Relaxed structures from a DFT study of the C11b MoSi2(110) / 11 atomic planes of N-terminated rock-salt TiN(111) / C11b MoSi2(110) junction

They can include metastable forms and reference structures, such as a clean host or a free molecule. Learned potentials proposed many of the starting structures, and made any amorphous part.

The stack (30 Mo, 42 N, 60 Si and 35 Ti atoms), relaxed in r2SCAN under constraints:
167
Lattice="7.8514 0 0 -3.9257 6.8136 0 0 0 47" pbc="T T F"
Si 1.292 0 6.5
Mo 3.926 0 6.5
Si 6.559 0 6.5
Mo 0 2.271 6.5
Si 2.634 2.271 6.5
Si 5.218 2.271 6.5
Si -1.292 4.542 6.5
Si 1.292 4.542 6.5
Mo 3.926 4.542 6.5
Mo 0 0 8.761
Si 2.634 0 8.761
Si 5.218 0 8.761
Si -1.292 2.271 8.761
Si 1.292 2.271 8.761
Mo 3.926 2.271 8.761
Mo 0 4.542 8.761
Si 2.634 4.542 8.761
Si 5.218 4.542 8.761
Mo 3.926 0.013 11.022
Mo 0 2.271 11.011
Si 2.641 2.273 11.015
Si 5.211 2.271 11.016
Si -1.289 4.546 11.027
Si 1.297 4.547 11.025
Mo 3.925 4.528 11.024
Si -2.637 6.809 11.024
Si 2.63 6.809 11.022
Si -1.309 2.277 13.22
Si 1.311 2.264 13.217
Mo 3.926 2.274 13.33
Si 2.645 4.547 13.327
Mo 0.003 4.573 13.267
Si 5.215 4.553 13.292
Si -1.294 6.807 13.282
Si 1.287 6.812 13.316
Mo 3.923 6.786 13.259
Mo 0.001 2.264 15.313
Si 2.527 2.144 15.539
Si 5.314 2.386 15.546
Si -1.207 4.545 15.538
Si -2.718 6.804 15.542
Si 6.458 0.106 15.576
Si 1.388 4.45 15.583
Mo 0.021 6.782 15.637
Mo 3.899 4.576 15.697
N 2.884 1.335 17.137
N -0.612 5.202 17.15
N 5.614 0.256 17.204
N 4.975 3.166 17.156
N 2.218 4.301 17.224
N -3.281 6.158 17.175
N -0.016 2.265 17.421
Ti 1.135 1.007 18.365
Ti 6.193 1.913 18.394
Ti 3.339 2.926 18.378
Ti 0.523 3.876 18.372
Ti -2.238 4.832 18.371
Ti 2.839 5.854 18.375
Ti 0.004 6.807 18.433
N 7.288 0.643 19.62
N 4.481 1.623 19.607
N 1.685 2.587 19.61
N -1.12 3.573 19.615
N 3.929 4.538 19.584
N 1.126 5.513 19.609
N -1.688 6.48 19.599
Ti 0.001 2.271 20.809
Ti 5.044 3.246 20.816
Ti 2.248 4.211 20.811
Ti -3.367 6.156 20.815
Ti 5.585 0.321 20.865
Ti 2.81 1.283 20.853
Ti -0.563 5.2 20.858
N 1.116 0.97 22.07
N 6.172 1.944 22.072
N 3.355 2.918 22.064
N 0.561 3.887 22.071
N -2.248 4.853 22.065
N 2.81 5.838 22.064
N -0.002 6.807 22.073
Ti 7.306 0.646 23.307
Ti 4.468 1.614 23.278
Ti 1.667 2.601 23.311
Ti -1.132 3.549 23.305
Ti 3.924 4.537 23.292
Ti 1.128 5.525 23.28
Ti -1.67 6.473 23.274
N 5.601 0.316 24.513
N 2.806 1.29 24.515
N -0.001 2.266 24.512
N 5.038 3.235 24.521
N 2.245 4.22 24.52
N -0.564 5.187 24.514
N -3.358 6.155 24.521
Ti 1.112 0.977 25.732
Ti 6.188 1.939 25.72
Ti 0.56 3.874 25.727
Ti 3.363 2.917 25.77
Ti -2.251 4.862 25.774
Ti 2.804 5.828 25.769
Ti -0.004 6.803 25.776
N 7.293 0.637 26.978
N 4.486 1.617 26.965
N 1.685 2.594 26.986
N -1.13 3.561 26.976
N 3.919 4.536 27.001
N 1.117 5.5 26.97
N -1.688 6.486 26.974
Ti 5.581 0.348 28.191
Ti 2.787 1.253 28.219
Ti -0.007 2.267 28.151
Ti 5.009 3.219 28.21
Ti 2.235 4.242 28.213
Ti -0.526 5.198 28.213
Ti -3.342 6.148 28.207
N 0.013 6.809 29.163
N 1.038 0.925 29.448
N 6.159 2.004 29.381
N 3.278 2.916 29.41
N 0.609 3.872 29.435
N -2.221 4.773 29.361
N 2.873 5.908 29.429
Mo -0.024 2.292 30.948
Mo 3.949 4.497 30.887
Si 1.395 0.116 31.046
Si 5.316 2.154 31.008
Si 2.714 2.27 31.043
Si 1.203 4.529 31.047
Si -1.392 4.623 31.002
Si 2.534 6.687 31.039
Mo -0.005 6.809 31.271
Si -1.29 2.262 33.269
Si 1.29 2.267 33.303
Mo 3.925 2.288 33.326
Mo -0.006 4.501 33.317
Si 2.633 4.521 33.292
Si 5.203 4.527 33.257
Mo 3.923 6.8 33.254
Si -1.314 6.809 33.368
Si 1.306 6.797 33.365
Mo -0.004 2.247 35.563
Si 2.634 2.265 35.561
Si 5.218 2.264 35.562
Si -1.3 4.527 35.56
Si 1.286 4.528 35.557
Mo 3.923 4.545 35.561
Si -2.644 6.801 35.57
Mo -0.003 6.802 35.573
Si 2.637 6.803 35.569
Si -1.295 2.26 37.823
Si 1.289 2.26 37.823
Mo 3.922 2.26 37.823
Mo -0.003 4.531 37.823
Si 2.63 4.531 37.823
Si 5.214 4.531 37.823
Si -1.295 6.802 37.823
Si 1.289 6.802 37.823
Mo 3.922 6.802 37.823
Mo -0.003 2.26 40.084
Si 2.63 2.26 40.084
Si 5.214 2.26 40.084
Si -1.295 4.531 40.084
Si 1.289 4.531 40.084
Mo 3.922 4.531 40.084
Si -2.637 6.802 40.084
Mo -0.003 6.802 40.084
Si 2.63 6.802 40.084

The stack (30 Mo, 42 N, 60 Si and 35 Ti atoms), relaxed in r2SCAN under constraints:
167
Lattice="7.8514 0 0 -3.9257 6.8136 0 0 0 47" pbc="T T F"
Si 1.292 0 6.5
Mo 3.926 0 6.5
Si 6.559 0 6.5
Mo 0 2.271 6.5
Si 2.634 2.271 6.5
Si 5.218 2.271 6.5
Si -1.292 4.542 6.5
Si 1.292 4.542 6.5
Mo 3.926 4.542 6.5
Mo 0 0 8.761
Si 2.634 0 8.761
Si 5.218 0 8.761
Si -1.292 2.271 8.761
Si 1.292 2.271 8.761
Mo 3.926 2.271 8.761
Mo 0 4.542 8.761
Si 2.634 4.542 8.761
Si 5.218 4.542 8.761
Mo 3.926 0 11.011
Si 6.566 0.001 11.016
Mo 0 2.258 11.022
Si 2.637 2.276 11.024
Si 5.222 2.276 11.022
Si -1.296 4.538 11.025
Si 1.289 4.539 11.027
Mo 3.926 4.556 11.024
Si -2.641 6.812 11.015
Si 2.615 0.007 13.216
Si 1.309 6.808 13.219
Si -1.287 2.273 13.316
Si 1.294 2.278 13.282
Mo 3.929 2.299 13.259
Mo -0.002 4.512 13.267
Si 2.637 4.532 13.293
Si 5.206 4.538 13.327
Mo 3.926 6.811 13.33
Mo 3.924 0.006 15.312
Si 1.399 0.128 15.539
Si 2.719 2.281 15.543
Si 1.206 4.54 15.539
Si 2.537 6.699 15.545
Si 5.319 2.165 15.576
Mo -0.021 2.303 15.638
Si -1.388 4.634 15.581
Mo 3.954 4.508 15.697
N 1.042 0.934 17.139
N 6.161 2.016 17.203
N 3.282 2.927 17.176
N 0.612 3.884 17.151
N -2.22 4.784 17.225
N 2.876 5.919 17.154
N 3.941 0.009 17.418
Ti 5.582 0.354 18.394
Ti 2.788 1.268 18.374
Ti -0.002 2.279 18.436
Ti 5.017 3.225 18.375
Ti 2.236 4.252 18.374
Ti -0.527 5.218 18.37
Ti -3.341 6.155 18.372
N 7.296 0.649 19.607
N 4.488 1.63 19.623
N 1.686 2.605 19.596
N -1.129 3.57 19.608
N 3.922 4.548 19.587
N 1.119 5.511 19.615
N -1.685 6.495 19.61
Ti 3.93 0 20.813
Ti 1.124 0.989 20.847
Ti 3.353 2.929 20.814
Ti 0.56 3.88 20.848
Ti -2.246 4.872 20.814
Ti 2.807 5.848 20.823
Ti 6.186 1.949 20.869
N 5.604 0.327 22.074
N 2.81 1.3 22.073
N 0.001 2.279 22.073
N 5.042 3.246 22.063
N 2.249 4.23 22.065
N -0.562 5.2 22.072
N -3.36 6.166 22.062
Ti 7.302 0.661 23.277
Ti 4.477 1.626 23.297
Ti 1.671 2.609 23.284
Ti -1.121 3.574 23.293
Ti 3.939 4.54 23.302
Ti 1.132 5.523 23.29
Ti -1.693 6.488 23.309
N 3.931 0.008 24.512
N 1.118 0.983 24.524
N 6.172 1.949 24.514
N 3.36 2.919 24.521
N 0.568 3.903 24.524
N -2.243 4.87 24.514
N 2.8 5.849 24.513
Ti 5.049 3.269 25.738
Ti -0.576 5.2 25.717
Ti -3.366 6.16 25.74
Ti 5.605 0.335 25.773
Ti 2.803 1.301 25.764
Ti 0.004 2.277 25.772
Ti 2.257 4.22 25.773
N 7.295 0.654 26.976
N 4.49 1.638 26.971
N 1.688 2.601 27
N -1.113 3.579 26.978
N 3.923 4.543 26.991
N 1.121 5.519 26.963
N -1.687 6.499 26.979
Ti -2.24 4.87 28.15
Ti 1.099 0.994 28.215
Ti 6.136 1.931 28.216
Ti 3.373 2.897 28.213
Ti 0.592 3.923 28.212
Ti 2.821 5.881 28.212
Ti 0.028 6.795 28.192
N 5.594 0.326 29.168
N 2.733 1.229 29.432
N -0.022 2.365 29.361
N 4.998 3.265 29.436
N 2.327 4.221 29.41
N -0.552 5.133 29.383
N -3.284 6.214 29.447
Mo 1.655 2.641 30.889
Mo -2.221 4.846 30.949
Si 0.285 0.207 31.048
Si 3.073 0.45 31.041
Si -0.854 2.514 31.005
Si 4.403 2.609 31.048
Si 2.891 4.868 31.043
Si 0.291 4.984 31.011
Mo 5.611 0.329 31.274
Mo 1.683 0.338 33.256
Si 0.403 2.611 33.259
Si 2.972 2.617 33.293
Mo 5.612 2.637 33.319
Mo 1.681 4.85 33.327
Si -0.956 4.876 33.27
Si 4.316 4.871 33.304
Si 4.3 0.341 33.367
Si 6.92 0.329 33.37
Si 0.398 0.337 35.571
Si 2.969 0.335 35.57
Mo 5.609 0.336 35.575
Si -0.946 2.611 35.561
Mo 1.683 2.593 35.562
Si 4.32 2.61 35.559
Mo -2.242 4.891 35.564
Si 0.388 4.873 35.564
Si 2.972 4.873 35.562
Mo 1.683 0.336 37.825
Si 4.317 0.336 37.825
Si 6.901 0.336 37.825
Si 0.391 2.607 37.825
Si 2.975 2.607 37.825
Mo 5.609 2.607 37.825
Si -0.95 4.878 37.825
Mo 1.683 4.878 37.825
Si 4.317 4.878 37.825
Si 0.391 0.336 40.086
Si 2.975 0.336 40.086
Mo 5.609 0.336 40.086
Si -0.95 2.607 40.086
Mo 1.683 2.607 40.086
Si 4.317 2.607 40.086
Mo -2.242 4.878 40.086
Si 0.391 4.878 40.086
Si 2.975 4.878 40.086

One of the parted halves (15 Mo, 42 N, 30 Si and 35 Ti atoms), relaxed in r2SCAN with the first 18 atoms held:
122
Lattice="7.8514 0 0 -3.9257 6.8136 0 0 0 47" pbc="T T F"
Si 1.292 0 6.5
Mo 3.926 0 6.5
Si 6.559 0 6.5
Mo 0 2.271 6.5
Si 2.634 2.271 6.5
Si 5.218 2.271 6.5
Si -1.292 4.542 6.5
Si 1.292 4.542 6.5
Mo 3.926 4.542 6.5
Mo 0 0 8.761
Si 2.634 0 8.761
Si 5.218 0 8.761
Si -1.292 2.271 8.761
Si 1.292 2.271 8.761
Mo 3.926 2.271 8.761
Mo 0 4.542 8.761
Si 2.634 4.542 8.761
Si 5.218 4.542 8.761
Mo 3.926 0.01 11.021
Mo -0.001 2.269 11.01
Si 2.64 2.27 11.015
Si 5.21 2.268 11.016
Si -1.29 4.543 11.027
Si 1.296 4.544 11.025
Mo 3.925 4.526 11.023
Si -2.638 6.807 11.024
Si 2.629 6.807 11.023
Si 1.31 2.26 13.216
Si 6.54 2.272 13.218
Mo 3.924 2.268 13.33
Si 2.644 4.542 13.328
Si 5.213 4.548 13.294
Mo 0.001 4.568 13.266
Si -1.295 6.802 13.283
Si 1.286 6.807 13.317
Mo 3.922 6.781 13.257
Mo -0.001 2.257 15.309
Si 2.524 2.136 15.54
Si 5.313 2.379 15.546
Si -1.208 4.537 15.539
Si -2.72 6.797 15.543
Si 6.457 0.098 15.578
Si 1.386 4.443 15.583
Mo 0.02 6.774 15.64
Mo 3.897 4.57 15.694
N 2.88 1.328 17.138
N 5.613 0.247 17.204
N 4.972 3.158 17.155
N 2.217 4.292 17.222
N -0.613 5.191 17.151
N -3.285 6.149 17.175
N -0.017 2.254 17.415
Ti 1.125 0.996 18.376
Ti 6.193 1.913 18.396
Ti 3.338 2.917 18.377
Ti 0.527 3.861 18.379
Ti -2.236 4.83 18.374
Ti 2.833 5.845 18.375
Ti 0.001 6.799 18.437
N 7.285 0.634 19.62
N 4.478 1.611 19.607
N 1.683 2.58 19.611
N -1.124 3.562 19.615
N 3.926 4.528 19.587
N 1.124 5.505 19.61
N -1.689 6.469 19.599
Ti 2.799 1.275 20.841
Ti -0.003 2.261 20.811
Ti 5.039 3.228 20.816
Ti 2.24 4.205 20.815
Ti -0.566 5.184 20.847
Ti -3.363 6.147 20.815
Ti 5.59 0.312 20.856
N 1.113 0.959 22.066
N 6.168 1.935 22.068
N 3.355 2.907 22.058
N 0.558 3.877 22.067
N -2.25 4.846 22.06
N 2.805 5.827 22.058
N -0.005 6.798 22.066
Ti 7.29 0.633 23.302
Ti 4.475 1.606 23.29
Ti 1.676 2.585 23.302
Ti -1.129 3.549 23.299
Ti 3.92 4.53 23.299
Ti 1.122 5.504 23.292
Ti -1.681 6.469 23.29
N 5.601 0.309 24.522
N 2.798 1.282 24.522
N -0.006 2.255 24.521
N 5.041 3.226 24.522
N 2.237 4.205 24.522
N -0.567 5.175 24.522
N -3.366 6.149 24.522
Ti 1.109 0.955 25.759
Ti 6.168 1.933 25.761
Ti 3.361 2.902 25.764
Ti 0.558 3.871 25.757
Ti -2.252 4.854 25.768
Ti 2.793 5.817 25.764
Ti -0.004 6.798 25.767
N 7.284 0.632 26.892
N 4.478 1.604 26.895
N 1.679 2.579 26.893
N -1.129 3.554 26.893
N 3.921 4.526 26.893
N 1.116 5.502 26.895
N -1.686 6.471 26.895
Ti 5.604 0.309 28.434
Ti 2.802 1.283 28.434
Ti -0.003 2.256 28.433
Ti 5.045 3.229 28.436
Ti 2.24 4.202 28.435
Ti -0.565 5.177 28.434
Ti -3.368 6.15 28.436
N 1.117 0.958 29.205
N 6.165 1.931 29.205
N 3.361 2.904 29.206
N 0.556 3.877 29.204
N -2.248 4.852 29.206
N 2.799 5.824 29.206
N -0.005 6.798 29.207

One of the parted halves (15 Mo and 30 Si atoms), relaxed in r2SCAN with the first 18 atoms held:
45
Lattice="7.8514 0 0 -3.9257 6.8136 0 0 0 47" pbc="T T F"
Si -1.295 2.26 37.823
Si 1.289 2.26 37.823
Mo 3.922 2.26 37.823
Mo -0.003 4.531 37.823
Si 2.63 4.531 37.823
Si 5.214 4.531 37.823
Si -1.295 6.802 37.823
Si 1.289 6.802 37.823
Mo 3.922 6.802 37.823
Mo -0.003 2.26 40.084
Si 2.63 2.26 40.084
Si 5.214 2.26 40.084
Si -1.295 4.531 40.084
Si 1.289 4.531 40.084
Mo 3.922 4.531 40.084
Si -2.637 6.802 40.084
Mo -0.003 6.802 40.084
Si 2.63 6.802 40.084
Mo -0.002 2.262 31.139
Si 2.647 2.262 31.051
Si 5.2 2.261 31.051
Si -1.279 4.532 31.051
Si 1.275 4.533 31.051
Mo 3.923 4.533 31.139
Si -2.651 6.804 31.051
Mo -0.003 6.804 31.139
Si 2.647 6.804 31.05
Si -1.291 2.261 33.282
Si 1.286 2.261 33.282
Mo 3.923 2.261 33.328
Mo -0.003 4.532 33.328
Si 2.635 4.532 33.282
Si 5.212 4.532 33.282
Si -1.291 6.804 33.282
Si 1.286 6.804 33.282
Mo 3.923 6.804 33.328
Mo -0.003 2.261 35.574
Si 2.623 2.261 35.56
Si 5.222 2.261 35.56
Si -1.302 4.532 35.56
Si 1.297 4.532 35.56
Mo 3.923 4.532 35.574
Si -2.629 6.803 35.56
Mo -0.003 6.803 35.574
Si 2.623 6.803 35.56
